Relaxed structures from a DFT study of the (221)[1-10] symmetric tilt grain boundary in C11b MoSi2

They can include metastable forms and reference structures, such as a clean host or a free molecule. Learned potentials proposed many of the starting structures, and made any amorphous part.

One form of the boundary (48 Mo and 96 Si atoms), relaxed in r2SCAN:
144
Lattice="4.528 0 0 -2.264 15.7993 0 0 0 27.3295" pbc="T T T"
Mo 1.679 10.837 0.046
Si -0.584 9.559 0.23
Si 1.686 8.241 0.404
Mo -0.576 6.967 0.566
Si 1.691 5.685 0.727
Si -0.573 4.361 0.9
Mo 1.691 3.086 1.08
Si 3.953 1.805 1.27
Si 1.685 0.488 1.463
Mo 1.683 15.018 1.677
Si -0.585 13.748 1.914
Si 1.667 12.446 2.122
Mo -0.596 11.168 2.275
Si 1.674 9.899 2.519
Si -0.578 8.595 2.662
Mo 1.689 7.285 2.797
Si -0.567 6.027 2.929
Si 1.702 4.67 3.124
Mo 3.975 3.403 3.301
Si 1.703 2.097 3.5
Si 3.948 0.812 3.72
Mo -0.575 15.354 3.901
Si -0.582 12.709 4.338
Si 1.686 14.034 4.258
Mo 1.686 11.419 4.519
Si -0.597 10.229 4.868
Mo -0.569 7.641 5.016
Si 1.684 8.933 4.963
Si 1.621 6.315 5.118
Si -0.594 5.005 5.205
Mo 1.704 3.664 5.477
Si 3.994 2.42 5.799
Si 1.711 1.194 6.069
Mo 1.705 15.752 6.125
Si -0.565 14.415 6.152
Si 2.737 11.271 6.994
Si 0.517 4.649 7.24
Mo 2.812 5.936 7.232
Si 0.584 7.204 7.25
Si 2.806 8.486 7.282
Mo 0.559 9.777 7.291
Si 0.59 12.336 7.859
Mo -1.662 13.629 8.144
Si 0.635 0.458 8.319
Si 0.598 14.914 8.253
Mo 2.84 1.77 8.535
Si 0.595 2.948 8.899
Si 2.824 4.315 9.073
Mo 0.575 5.66 9.355
Si 2.837 6.935 9.49
Si 0.574 8.247 9.555
Mo 2.836 9.472 9.747
Si 0.565 10.739 9.806
Si -1.693 12.031 10.061
Mo 0.578 13.349 10.279
Si -1.677 14.622 10.457
Si 2.851 0.147 10.636
Mo 0.587 1.409 10.856
Si 2.857 2.687 11.057
Si 0.583 4.007 11.303
Mo 2.844 5.277 11.496
Si 0.578 6.582 11.707
Si 2.839 7.906 11.808
Mo 0.574 9.17 11.996
Si 2.839 10.44 12.145
Si 0.576 11.747 12.31
Mo -1.688 13.024 12.515
Si 0.578 14.3 12.691
Si -1.683 15.619 12.924
Mo 2.847 1.094 13.094
Si 0.584 2.367 13.306
Si 2.849 3.679 13.542
Mo 0.585 4.962 13.711
Si 2.848 6.24 13.895
Si 0.578 7.558 14.069
Mo 2.84 8.832 14.231
Si 0.573 10.114 14.392
Si 2.837 11.438 14.564
Mo 0.573 12.713 14.745
Si -1.689 13.995 14.935
Si 0.579 15.311 15.127
Mo 0.581 0.781 15.341
Si 2.849 2.052 15.579
Si 0.597 3.354 15.787
Mo 2.86 4.631 15.94
Si 0.59 5.901 16.183
Si 2.842 7.204 16.327
Mo 0.575 8.514 16.462
Si 2.831 9.772 16.594
Si 0.562 11.13 16.788
Mo -1.711 12.397 16.966
Si 0.561 13.702 17.165
Si -1.684 14.987 17.384
Mo 2.839 0.445 17.565
Si 0.578 1.765 17.922
Si 2.846 3.091 18.003
Mo 0.578 4.38 18.183
Si 2.861 5.57 18.533
Si 0.58 6.866 18.627
Mo 2.833 8.158 18.681
Si 0.643 9.484 18.783
Si 2.858 10.794 18.869
Mo 0.56 12.135 19.142
Si -1.73 13.379 19.463
Si 0.553 14.605 19.733
Mo 0.559 0.047 19.789
Si 2.829 1.384 19.817
Si -0.473 4.529 20.658
Si -0.542 7.314 20.947
Si 1.68 8.595 20.915
Mo -0.548 9.863 20.897
Si 1.747 11.151 20.904
Mo 1.705 6.022 20.955
Si 1.674 3.464 21.523
Mo 3.926 2.171 21.809
Si 1.666 0.885 21.918
Si 1.629 15.342 21.984
Mo -0.576 14.03 22.2
Si 1.669 12.851 22.563
Si -0.56 11.484 22.738
Mo 1.689 10.139 23.019
Si 1.69 7.552 23.22
Si -0.573 8.865 23.154
Mo -0.572 6.328 23.412
Si 1.699 5.06 23.471
Si 3.957 3.768 23.725
Mo 1.686 2.451 23.944
Si 3.941 1.178 24.122
Si -0.587 15.653 24.3
Mo 1.677 14.39 24.52
Si -0.593 13.112 24.722
Si 1.681 11.792 24.967
Mo -0.58 10.522 25.16
Si 1.686 9.217 25.372
Si -0.575 7.894 25.473
Mo 1.69 6.629 25.661
Si -0.575 5.359 25.81
Si 1.688 4.052 25.975
Mo 3.952 2.776 26.18
Si 1.686 1.499 26.356
Si 3.947 0.18 26.589
Mo -0.583 14.706 26.758
Si 1.68 13.432 26.971
Si -0.585 12.121 27.206

One form of the boundary (46 Mo and 92 Si atoms), relaxed in r2SCAN:
138
Lattice="4.528 0 0 -2.264 15.7993 0 0 0 26.1397" pbc="T T T"
Si -1.711 12.234 -0.001
Mo 0.553 10.96 0.182
Si 2.816 9.701 0.385
Si 0.547 8.365 0.558
Mo 2.81 7.083 0.744
Si 0.546 5.804 0.942
Si 2.815 4.485 1.121
Mo 0.551 3.22 1.283
Si 2.817 1.952 1.466
Si 0.558 0.627 1.631
Mo 0.559 15.14 1.812
Si -1.698 13.842 2.059
Si 0.559 12.539 2.313
Mo 2.816 11.261 2.414
Si 0.55 10.043 2.627
Si 2.808 8.721 2.755
Mo 0.537 7.405 2.983
Si 2.787 6.082 3.158
Si 0.548 4.756 3.38
Mo 2.814 3.537 3.561
Si 2.828 0.974 3.788
Si 0.554 2.264 3.751
Mo -1.698 15.509 3.957
Si 0.625 14.143 4.176
Mo 0.556 11.645 4.848
Si 0.507 9.056 4.93
Si 2.838 10.388 4.899
Mo 2.799 7.703 5.052
Si -1.597 13.199 5.127
Si 0.365 6.322 5.257
Si 0.568 1.108 6.026
Si 2.771 2.426 5.999
Mo 0.554 3.8 5.966
Si 2.771 5.083 5.951
Mo 0.499 15.711 6.022
Si 1.636 7.117 7.083
Si -0.52 8.381 7.057
Mo 1.686 9.663 7.133
Si -0.558 10.965 7.195
Si 1.732 12.254 7.26
Mo -0.56 13.467 7.63
Si 1.783 14.761 7.873
Si 1.626 0.298 8.114
Mo 3.953 1.676 8.21
Si 1.7 2.95 8.311
Si -0.577 4.246 8.412
Mo 1.742 5.463 8.809
Si -0.524 6.729 8.98
Si 1.717 8.108 9.275
Mo -0.551 9.354 9.355
Si 1.706 10.657 9.501
Si -0.556 11.937 9.666
Mo 1.71 13.214 9.873
Si -0.548 14.474 10.048
Si 3.976 0.028 10.242
Mo 1.709 1.298 10.423
Si 3.976 2.6 10.593
Si 1.71 3.874 10.832
Mo -0.553 5.171 11.009
Si 1.708 6.422 11.216
Si -0.548 7.758 11.402
Mo 1.715 9.046 11.599
Si -0.551 10.319 11.771
Si 1.713 11.627 11.952
Mo -0.552 12.899 12.111
Si 1.711 14.178 12.281
Si -0.556 15.505 12.466
Mo 3.971 0.984 12.667
Si 1.708 2.262 12.877
Si 3.975 3.565 13.069
Mo 1.711 4.839 13.252
Si -0.552 6.098 13.454
Si 1.717 7.434 13.628
Mo -0.546 8.717 13.814
Si 1.718 9.995 14.012
Si -0.551 11.315 14.191
Mo 1.713 12.58 14.353
Si -0.553 13.847 14.536
Si 1.706 15.173 14.701
Mo 1.705 0.66 14.882
Si 3.962 1.957 15.129
Si 1.705 3.26 15.383
Mo -0.552 4.538 15.484
Si 1.714 5.756 15.697
Si -0.544 7.078 15.825
Mo 1.727 8.395 16.053
Si -0.523 9.717 16.227
Si 1.716 11.044 16.45
Mo -0.55 12.262 16.631
Si 1.71 13.536 16.82
Si -0.564 14.826 16.858
Mo 3.962 0.29 17.027
Si 1.639 1.657 17.246
Mo 1.708 4.154 17.918
Si -0.574 5.411 17.969
Si 1.757 6.743 18
Mo -0.535 8.096 18.122
Si 3.861 2.601 18.196
Si 1.899 9.478 18.327
Si -0.507 10.716 19.021
Mo 1.71 11.999 19.035
Mo 1.765 0.088 19.092
Si -0.507 13.373 19.068
Si 1.696 14.692 19.096
Si 2.784 7.419 20.127
Mo 0.578 6.136 20.203
Si 0.628 8.682 20.153
Si 0.532 3.545 20.329
Si 2.822 4.834 20.265
Mo 2.824 2.332 20.7
Si 0.481 1.039 20.943
Si 0.638 15.501 21.184
Mo -1.689 14.123 21.28
Si 0.564 12.85 21.381
Si 2.841 11.553 21.482
Mo 0.522 10.336 21.879
Si 2.788 9.071 22.05
Si 0.547 7.691 22.345
Mo 2.815 6.445 22.425
Si 0.558 5.142 22.57
Si 2.82 3.862 22.736
Mo 0.554 2.585 22.943
Si 2.812 1.326 23.118
Si -1.712 15.771 23.311
Mo 0.555 14.501 23.493
Si -1.712 13.2 23.662
Si 0.554 11.925 23.902
Mo 2.817 10.629 24.079
Si 0.556 9.377 24.286
Si 2.812 8.041 24.472
Mo 0.549 6.754 24.669
Si 2.815 5.48 24.841
Si 0.551 4.173 25.022
Mo 2.816 2.901 25.181
Si 0.553 1.621 25.351
Si 2.82 0.294 25.536
Mo -1.707 14.815 25.737
Si 0.556 13.537 25.947

One form of the boundary (46 Mo and 92 Si atoms), relaxed in r2SCAN:
138
Lattice="4.528 0 0 -2.264 15.7993 0 0 0 26.2146" pbc="T T T"
Si -0.547 11.513 0.19
Si 1.712 10.2 0.393
Mo -0.554 8.913 0.567
Si 1.707 7.623 0.746
Si -0.56 6.281 0.922
Mo 1.704 5.012 1.094
Si 3.969 3.718 1.269
Si 1.709 2.411 1.454
Mo 3.975 1.143 1.663
Si -0.549 15.676 1.891
Si 1.728 14.374 2.089
Mo -0.537 13.102 2.247
Si 1.722 11.84 2.491
Si -0.553 10.54 2.651
Mo 1.707 9.225 2.787
Si -0.565 7.967 2.93
Si 1.694 6.601 3.128
Mo -0.58 5.33 3.306
Si 1.692 4.02 3.501
Si 3.975 2.737 3.714
Mo 1.707 1.479 3.891
Si 3.973 0.16 4.243
Si -0.552 14.638 4.314
Mo 1.709 13.351 4.497
Si 1.713 10.873 4.949
Si -0.536 12.168 4.852
Mo -0.563 9.582 5.008
Si 1.776 8.256 5.109
Si -0.537 6.939 5.198
Mo 1.692 5.593 5.474
Si -0.599 4.345 5.804
Si 1.695 0.537 6.145
Mo 3.955 1.877 6.117
Si 1.686 3.12 6.062
Si 0.664 13.215 6.975
Si 2.879 6.586 7.229
Mo 0.585 7.873 7.219
Si 2.813 9.143 7.239
Si 0.591 10.427 7.269
Mo 2.838 11.718 7.281
Si -1.722 14.272 7.863
Mo 0.529 15.563 8.144
Si 0.534 1.047 8.25
Si 2.761 2.383 8.316
Mo 0.556 3.7 8.522
Si 2.8 4.874 8.883
Si 0.573 6.245 9.056
Mo 2.823 7.597 9.339
Si 0.561 8.874 9.472
Si 2.823 10.189 9.54
Mo 0.56 11.413 9.736
Si -1.697 12.681 9.802
Si 0.56 13.973 10.066
Mo -1.711 15.287 10.284
Si 2.807 0.758 10.462
Si 0.544 2.077 10.642
Mo 2.809 3.339 10.848
Si 0.539 4.609 11.048
Si 2.816 5.933 11.276
Mo 0.555 7.21 11.473
Si 2.821 8.521 11.681
Si 0.56 9.85 11.787
Mo 2.824 11.113 11.979
Si 0.558 12.389 12.134
Si -1.709 13.695 12.326
Mo 0.553 14.966 12.523
Si 0.551 0.438 12.713
Si 2.811 1.744 12.948
Mo 0.547 3.023 13.101
Si 2.811 4.286 13.297
Si 0.552 5.599 13.5
Mo 2.818 6.886 13.674
Si 0.557 8.176 13.853
Si 2.824 9.518 14.029
Mo 0.56 10.788 14.201
Si -1.705 12.081 14.377
Si 0.555 13.388 14.561
Mo -1.711 14.656 14.77
Si 2.813 0.124 14.998
Si 0.536 1.425 15.196
Mo 2.801 2.697 15.354
Si 0.542 3.959 15.598
Si 2.817 5.26 15.759
Mo 0.557 6.575 15.895
Si 2.829 7.832 16.037
Si 0.569 9.198 16.235
Mo 2.844 10.469 16.413
Si 0.572 11.779 16.609
Si -1.711 13.063 16.821
Mo 0.557 14.321 16.999
Si 2.816 1.161 17.421
Si -1.709 15.64 17.35
Mo 0.555 2.448 17.604
Si 2.8 3.631 17.959
Si 0.551 4.927 18.056
Mo 2.827 6.218 18.115
Si 0.488 7.543 18.217
Si 2.801 8.86 18.305
Mo 0.572 10.206 18.581
Si 2.863 11.454 18.911
Si 0.578 12.679 19.17
Mo -1.691 13.922 19.224
Si 0.569 15.262 19.252
Si 1.6 2.584 20.082
Si -0.549 6.656 20.347
Mo 1.679 7.927 20.327
Si -0.615 9.214 20.336
Mo -0.574 4.082 20.388
Si 1.673 5.372 20.377
Si 3.986 1.527 20.97
Mo 1.735 0.236 21.251
Si -0.497 13.416 21.423
Si 1.73 14.752 21.358
Mo 1.708 12.099 21.629
Si -0.536 10.926 21.99
Si 1.691 9.554 22.163
Mo -0.559 8.203 22.446
Si -0.559 5.61 22.647
Si 1.703 6.925 22.579
Mo 1.704 4.387 22.843
Si 3.961 3.119 22.909
Si 1.704 1.826 23.173
Mo 3.975 0.513 23.391
Si -0.543 15.042 23.57
Si 1.72 13.723 23.749
Mo -0.545 12.46 23.955
Si 1.725 11.191 24.155
Si -0.552 9.866 24.383
Mo 1.709 8.589 24.581
Si -0.557 7.278 24.788
Si 1.704 5.949 24.894
Mo -0.56 4.686 25.086
Si 1.706 3.411 25.241
Si 3.973 2.104 25.433
Mo 1.711 0.833 25.63
Si 1.713 15.361 25.821
Si -0.547 14.055 26.055
Mo 1.717 12.776 26.209

One form of the boundary (44 Mo and 88 Si atoms), relaxed in r2SCAN:
132
Lattice="4.528 0 0 -2.264 15.7993 0 0 0 25.1979" pbc="T T T"
Mo 1.19 9.813 0.014
Si -1.068 8.541 0.18
Si 1.18 7.229 0.343
Mo 3.445 5.952 0.56
Si 1.181 4.668 0.747
Si 3.446 3.358 0.915
Mo 1.184 2.068 1.106
Si 3.453 0.791 1.305
Si -1.063 15.281 1.493
Mo 1.201 13.999 1.666
Si -1.069 12.732 1.885
Si 1.186 11.432 2.074
Mo -1.082 10.135 2.269
Si 1.179 8.867 2.409
Si 3.429 7.52 2.622
Mo 1.166 6.268 2.804
Si 3.426 4.983 3.002
Si 1.18 3.662 3.11
Mo 3.441 2.419 3.297
Si 1.187 1.058 3.598
Si 1.198 15.559 3.686
Mo -1.078 14.28 3.86
Si 1.2 13.086 4.213
Si -1.085 11.789 4.317
Mo 1.176 10.493 4.474
Si -1.04 9.134 4.592
Si 1.099 7.833 4.801
Mo 3.457 6.528 5.071
Si 1.12 5.173 5.187
Mo 1.127 2.717 5.448
Si 3.363 1.426 5.514
Si 3.417 4.001 5.458
Si 2.368 14.226 6.274
Si 2.292 11.537 6.588
Mo 0.037 12.734 6.577
Mo 2.309 8.81 6.709
Si 0.061 9.933 6.655
Si 0.931 6.719 7.026
Si -0.027 15.213 7.226
Mo -0.058 0.728 7.515
Si 2.199 1.982 7.584
Si -0.025 3.414 7.68
Mo 2.208 4.581 7.741
Si 3.275 6.889 7.943
Si 1.144 9.225 8.716
Mo -1.156 10.585 8.724
Si 1.113 11.85 8.853
Si -1.186 13.099 8.946
Mo 1.085 14.313 9.305
Si -1.142 15.605 9.496
Si 3.308 1.109 9.668
Mo 1.08 2.413 9.84
Si 3.373 3.765 9.939
Si 1.034 5.047 10.021
Mo 3.342 6.278 10.408
Si 1.064 7.51 10.53
Si -1.178 8.87 10.682
Mo 1.086 10.189 10.931
Si -1.176 11.476 11.105
Si 1.088 12.765 11.3
Mo -1.178 14.043 11.505
Si 1.073 15.314 11.663
Si 1.08 0.841 11.871
Mo 3.341 2.127 12.026
Si 1.078 3.421 12.187
Si 3.339 4.703 12.389
Mo 1.074 5.987 12.613
Si 3.332 7.259 12.779
Si 1.084 8.57 12.942
Mo -1.181 9.847 13.159
Si 1.083 11.131 13.346
Si -1.182 12.441 13.514
Mo 1.08 13.731 13.705
Si -1.189 15.009 13.904
Si 3.327 0.519 14.091
Mo 1.063 1.8 14.265
Si 3.333 3.067 14.484
Si 1.078 4.367 14.673
Mo 3.346 5.665 14.868
Si 1.085 6.933 15.008
Si -1.165 8.279 15.221
Mo 1.098 9.531 15.403
Si -1.162 10.816 15.601
Si 1.084 12.138 15.709
Mo -1.177 13.38 15.896
Si 1.077 14.741 16.197
Si 1.066 0.241 16.285
Mo 3.342 1.519 16.459
Si 1.064 2.713 16.812
Si 3.349 4.01 16.916
Mo 1.088 5.307 17.073
Si 3.304 6.666 17.191
Si 1.165 7.967 17.4
Mo -1.193 9.272 17.67
Si 1.144 10.626 17.786
Mo 1.137 13.082 18.047
Si -1.153 11.798 18.057
Si -1.099 14.373 18.113
Si -0.104 1.573 18.873
Mo 2.227 3.066 19.176
Si -0.028 4.263 19.187
Si 2.203 5.866 19.254
Mo -0.045 6.989 19.308
Si 1.333 9.081 19.625
Si 2.291 0.586 19.825
Mo 2.322 15.071 20.114
Si 0.065 13.817 20.183
Mo 0.056 11.218 20.34
Si 2.289 12.385 20.279
Si -1.011 8.91 20.542
Mo 3.42 5.215 21.323
Si 1.12 6.574 21.315
Si 3.45 2.7 21.545
Si 1.151 3.95 21.452
Mo 1.179 1.486 21.904
Si 3.406 0.194 22.095
Si -1.044 14.69 22.267
Mo 1.184 13.386 22.438
Si -1.109 12.034 22.538
Si 1.23 10.753 22.62
Mo -1.078 9.522 23.007
Si 1.2 8.289 23.129
Si 3.442 6.929 23.281
Mo 1.178 5.611 23.53
Si 3.44 4.323 23.704
Si 1.176 3.034 23.899
Mo 3.442 1.757 24.104
Si 1.191 0.485 24.262
Si 1.184 14.959 24.469
Mo -1.077 13.673 24.625
Si 1.186 12.379 24.786
Si -1.075 11.097 24.988

The cleaved cell (46 Mo and 92 Si atoms, net moment 0.6 μB), relaxed in r2SCAN:
138
Lattice="4.528 0 0 -2.264 15.7993 0 0 0 39.1397" pbc="T T F"
Si 1.423 7.101 6.858
Si -0.599 8.503 6.853
Mo 1.713 9.658 7.116
Si -0.549 10.941 7.224
Si 1.704 12.286 7.416
Mo -0.558 13.529 7.653
Si 1.703 14.811 7.757
Si 1.715 0.365 7.947
Mo 3.978 1.606 8.21
Si 1.714 2.882 8.329
Si -0.555 4.203 8.494
Mo 1.723 5.505 8.728
Si -0.559 6.723 8.703
Si 1.732 8.091 9.104
Mo -0.548 9.371 9.282
Si 1.715 10.633 9.426
Si -0.55 11.953 9.611
Mo 1.712 13.222 9.817
Si -0.551 14.5 9.965
Si 3.977 0.029 10.162
Mo 1.714 1.288 10.376
Si 3.979 2.572 10.523
Si 1.715 3.883 10.75
Mo -0.545 5.148 10.923
Si 1.719 6.427 11.091
Si -0.541 7.732 11.283
Mo 1.719 9.029 11.5
Si -0.546 10.31 11.675
Si 1.716 11.619 11.868
Mo -0.55 12.9 12.042
Si 1.713 14.183 12.227
Si -0.553 15.494 12.402
Mo 3.975 0.979 12.604
Si 1.711 2.266 12.802
Si 3.979 3.568 12.976
Mo 1.715 4.842 13.172
Si -0.548 6.096 13.37
Si 1.721 7.424 13.523
Mo -0.542 8.71 13.722
Si 1.722 9.985 13.916
Si -0.548 11.303 14.107
Mo 1.716 12.573 14.276
Si -0.551 13.843 14.461
Si 1.709 15.168 14.632
Mo 1.708 0.659 14.812
Si 3.966 1.961 15.055
Si 1.708 3.262 15.301
Mo -0.547 4.537 15.41
Si 1.718 5.758 15.605
Si -0.541 7.077 15.737
Mo 1.73 8.391 15.965
Si -0.52 9.711 16.137
Si 1.718 11.036 16.362
Mo -0.549 12.256 16.552
Si 1.712 13.53 16.744
Si -0.561 14.82 16.78
Mo 3.965 0.289 16.954
Si 1.646 1.658 17.17
Mo 1.711 4.154 17.839
Si -0.571 5.414 17.883
Si 1.759 6.741 17.912
Mo -0.532 8.095 18.038
Si 3.872 2.618 18.098
Si 1.899 9.474 18.237
Si -0.508 10.714 18.934
Mo 1.761 0.083 19.013
Mo 1.71 11.996 18.957
Si -0.508 13.369 18.99
Si 1.692 14.689 19.017
Si 2.786 7.415 20.04
Mo 0.581 6.134 20.119
Si 0.628 8.681 20.068
Si 0.534 3.542 20.243
Si 2.826 4.829 20.179
Mo 2.826 2.33 20.616
Si 0.483 1.038 20.865
Si 0.639 15.505 21.104
Mo -1.689 14.125 21.202
Si 0.563 12.85 21.302
Si 2.844 11.554 21.391
Mo 0.523 10.335 21.794
Si 2.789 9.066 21.964
Mo 2.817 6.443 22.339
Si 0.55 7.689 22.258
Si 0.56 5.138 22.487
Si 2.822 3.858 22.652
Mo 0.556 2.583 22.864
Si 2.812 1.322 23.043
Si -1.713 15.775 23.236
Mo 0.554 14.5 23.412
Si -1.713 13.202 23.583
Si 0.554 11.928 23.813
Mo 2.817 10.629 23.992
Si 0.557 9.372 24.197
Si 2.815 8.04 24.383
Mo 0.552 6.752 24.58
Si 2.817 5.476 24.758
Si 0.552 4.171 24.939
Mo 2.816 2.895 25.102
Si 0.553 1.613 25.28
Si 2.815 0.292 25.48
Mo -1.712 14.82 25.654
Si 0.551 13.547 25.864
Si -1.711 12.242 26.046
Mo 0.552 10.96 26.229
Si 2.816 9.679 26.414
Si 0.552 8.369 26.622
Mo 2.816 7.088 26.792
Si 0.552 5.8 26.993
Si 2.816 4.494 27.166
Mo 0.552 3.215 27.332
Si 2.816 1.928 27.523
Si 0.552 0.619 27.742
Mo 0.552 15.132 27.898
Si -1.712 13.869 28.107
Si 0.552 12.569 28.322
Mo 2.816 11.269 28.449
Si 0.552 10.013 28.67
Si 2.816 8.688 28.875
Mo 0.552 7.408 29.019
Si 2.816 6.138 29.241
Si 0.552 4.808 29.422
Mo 2.816 3.549 29.554
Si 0.552 2.257 29.785
Si 2.816 0.935 29.954
Mo -1.712 15.505 30.092
Si -1.712 12.854 30.505
Si 0.552 14.209 30.465
Mo 0.552 11.594 30.618
Si 2.816 10.357 30.886
Si 0.552 8.995 31.065
Mo 2.816 7.725 31.186
Si 0.552 6.463 31.446
Si 2.816 5.109 31.637
Mo 0.552 3.826 31.739
Si 2.816 2.558 31.922
Si 0.552 1.22 32.129
Mo 2.816 0.08 32.287

The cleaved cell (46 Mo and 92 Si atoms, net moment 0.6 μB), relaxed in r2SCAN:
138
Lattice="4.528 0 0 -2.264 15.7993 0 0 0 39.1397" pbc="T T F"
Si -0.556 8.727 6.292
Mo 1.708 9.683 6.722
Si -0.556 11.018 6.858
Si 1.707 12.268 7.066
Mo -0.557 13.556 7.289
Si 1.707 14.826 7.416
Si 1.706 0.365 7.61
Mo 3.97 1.62 7.835
Si 1.706 2.907 7.974
Si -0.557 4.242 8.144
Mo 1.708 5.486 8.431
Si -0.556 6.747 8.5
Si 1.708 8.04 8.542
Mo -0.555 9.389 8.893
Si 1.708 10.62 9.059
Si -0.557 11.953 9.242
Mo 1.707 13.238 9.457
Si -0.557 14.507 9.611
Si 3.97 0.044 9.797
Mo 1.706 1.304 10.017
Si 3.97 2.584 10.16
Si 1.707 3.901 10.375
Mo -0.556 5.161 10.578
Si 1.709 6.457 10.723
Si -0.554 7.761 10.904
Mo 1.711 9.036 11.122
Si -0.554 10.318 11.286
Si 1.709 11.625 11.492
Mo -0.556 12.914 11.677
Si 1.707 14.192 11.86
Si -0.56 15.504 12.039
Mo 3.967 0.99 12.244
Si 1.704 2.277 12.435
Si 3.971 3.571 12.624
Mo 1.707 4.853 12.806
Si -0.555 6.117 12.999
Si 1.713 7.437 13.153
Mo -0.55 8.723 13.35
Si 1.714 9.996 13.527
Si -0.555 11.311 13.731
Mo 1.71 12.582 13.907
Si -0.557 13.852 14.091
Si 1.703 15.176 14.265
Mo 1.702 0.669 14.448
Si 3.959 1.969 14.689
Si 1.701 3.27 14.935
Mo -0.554 4.547 15.041
Si 1.711 5.772 15.236
Si -0.548 7.089 15.364
Mo 1.724 8.402 15.592
Si -0.526 9.722 15.763
Si 1.712 11.044 15.985
Mo -0.554 12.264 16.182
Si 1.707 13.538 16.371
Si -0.564 14.827 16.411
Mo 3.961 0.298 16.588
Si 1.644 1.667 16.806
Mo 1.707 4.166 17.465
Si -0.576 5.428 17.516
Si 1.753 6.754 17.541
Si 3.872 2.63 17.724
Mo -0.537 8.105 17.668
Si 1.893 9.484 17.864
Mo 1.756 0.087 18.645
Si -0.512 10.72 18.554
Mo 1.706 12.002 18.587
Si -0.513 13.374 18.619
Si 1.687 14.692 18.647
Mo 0.578 6.141 19.748
Si 2.784 7.419 19.67
Si 0.627 8.687 19.698
Si 2.823 4.836 19.81
Si 0.532 3.547 19.873
Mo 2.825 2.336 20.244
Si 0.482 1.044 20.495
Si 0.639 15.511 20.733
Mo -1.692 14.129 20.832
Si 0.56 12.853 20.93
Si 2.841 11.556 21.016
Mo 0.52 10.338 21.425
Si 2.787 9.069 21.593
Si 0.548 7.69 21.888
Mo 2.815 6.446 21.968
Si 0.558 5.142 22.117
Si 2.82 3.861 22.283
Mo 0.555 2.586 22.495
Si 2.812 1.328 22.673
Si -1.714 15.779 22.863
Mo 0.552 14.504 23.041
Si -1.715 13.205 23.21
Si 0.551 11.93 23.44
Mo 2.814 10.63 23.621
Si 0.554 9.372 23.824
Si 2.812 8.039 24.014
Mo 0.55 6.752 24.212
Si 2.816 5.479 24.39
Si 0.554 4.173 24.571
Mo 2.819 2.899 24.735
Si 0.556 1.618 24.91
Si 2.817 0.295 25.107
Mo -1.711 14.824 25.282
Si 0.551 13.55 25.49
Si -1.715 12.245 25.669
Mo 0.547 10.961 25.856
Si 2.811 9.68 26.041
Si 0.545 8.369 26.247
Mo 2.811 7.09 26.43
Si 0.549 5.806 26.628
Si 2.823 4.493 26.803
Mo 0.561 3.217 26.97
Si 2.826 1.928 27.151
Si 0.562 0.617 27.371
Mo 0.561 15.133 27.529
Si -1.708 13.867 27.731
Si 0.549 12.569 27.941
Mo 2.81 11.275 28.068
Si 0.543 10.014 28.298
Si 2.798 8.697 28.496
Mo 0.539 7.421 28.658
Si 2.804 6.139 28.878
Si 0.57 4.812 29.063
Mo 2.834 3.538 29.198
Si 0.578 2.247 29.411
Si 2.835 0.936 29.593
Mo -1.693 15.497 29.723
Si -1.718 12.847 30.132
Si 0.57 14.202 30.08
Mo 0.545 11.589 30.24
Si 2.805 10.337 30.49
Si 0.459 9.046 30.715
Mo 2.756 7.712 30.855
Si 0.396 6.531 31.041
Si 2.975 5.034 31.252
Mo 0.619 3.846 31.399
Si 2.91 2.523 31.597
Si 0.598 1.231 31.737
Mo 2.863 0.071 31.906
Si 1.691 6.035 32.848
